Relaxed structures: Fm-3m Pt(111) on P41212 TeO2(101)

13 cells of Pt(111) on 2 of TeO2(101), with [13-4] along [010]; the film is strained by +3.3% and −4.8% in the plane and +1.0% along its normal. The learned potential PET-MAD placed the film on the substrate, for up to three pairs of terminations. DFT then relaxed up to 6 Å on each side of the interface, with the rest of the substrate held and the rest of the film rigid, and the same atoms of each slab alone.

The strained slab of Fm-3m Pt(111) alone (Pt78), relaxed in r2SCAN+rVV10:
78
Lattice="-9.5518 0 0 -4.7759 -8.9761 0 0 0 25.6" pbc="T T F"
Pt -6.157 -8.481 7.12
Pt -8.729 -7.79 7.12
Pt -11.3 -7.101 7.12
Pt -4.32 -6.408 7.12
Pt -6.892 -5.719 7.12
Pt -9.464 -5.029 7.12
Pt -2.483 -4.335 7.12
Pt -5.055 -3.648 7.119
Pt -7.627 -2.957 7.12
Pt -10.198 -2.264 7.12
Pt -3.218 -1.576 7.12
Pt -5.79 -0.886 7.12
Pt -8.361 -0.193 7.12
Pt -11.617 -8.681 9.417
Pt -4.637 -7.991 9.416
Pt -7.209 -7.301 9.416
Pt -9.78 -6.61 9.417
Pt -12.352 -5.919 9.416
Pt -5.372 -5.23 9.417
Pt -7.944 -4.539 9.417
Pt -10.515 -3.848 9.415
Pt -3.535 -3.158 9.417
Pt -6.107 -2.468 9.416
Pt -8.678 -1.776 9.416
Pt -1.698 -1.087 9.417
Pt -4.27 -0.396 9.416
Pt -7.532 -8.886 11.677
Pt -10.103 -8.195 11.677
Pt -12.675 -7.504 11.677
Pt -5.695 -6.815 11.677
Pt -8.266 -6.123 11.677
Pt -10.838 -5.433 11.676
Pt -3.858 -4.743 11.677
Pt -6.43 -4.052 11.677
Pt -9.001 -3.361 11.676
Pt -2.021 -2.672 11.677
Pt -4.593 -1.981 11.677
Pt -7.164 -1.29 11.676
Pt -9.735 -0.6 11.677
Pt -6.033 -8.411 13.931
Pt -8.605 -7.72 13.931
Pt -11.176 -7.03 13.931
Pt -4.196 -6.339 13.931
Pt -6.768 -5.649 13.931
Pt -9.339 -4.958 13.931
Pt -2.359 -4.268 13.931
Pt -4.931 -3.577 13.931
Pt -7.503 -2.887 13.931
Pt -10.074 -2.196 13.931
Pt -3.094 -1.506 13.931
Pt -5.666 -0.815 13.931
Pt -8.237 -0.125 13.931
Pt -11.526 -8.636 16.198
Pt -4.546 -7.946 16.198
Pt -7.118 -7.255 16.198
Pt -9.689 -6.565 16.198
Pt -12.261 -5.874 16.198
Pt -5.281 -5.184 16.198
Pt -7.853 -4.493 16.198
Pt -10.424 -3.803 16.198
Pt -3.444 -3.113 16.198
Pt -6.016 -2.422 16.198
Pt -8.587 -1.732 16.198
Pt -1.607 -1.041 16.198
Pt -4.179 -0.351 16.198
Pt -7.473 -8.869 18.508
Pt -10.044 -8.179 18.508
Pt -12.616 -7.488 18.508
Pt -5.636 -6.798 18.508
Pt -8.207 -6.107 18.508
Pt -10.779 -5.417 18.508
Pt -3.799 -4.726 18.508
Pt -6.371 -4.036 18.508
Pt -8.942 -3.345 18.508
Pt -1.962 -2.655 18.508
Pt -4.534 -1.964 18.508
Pt -7.105 -1.274 18.508
Pt -9.677 -0.584 18.508
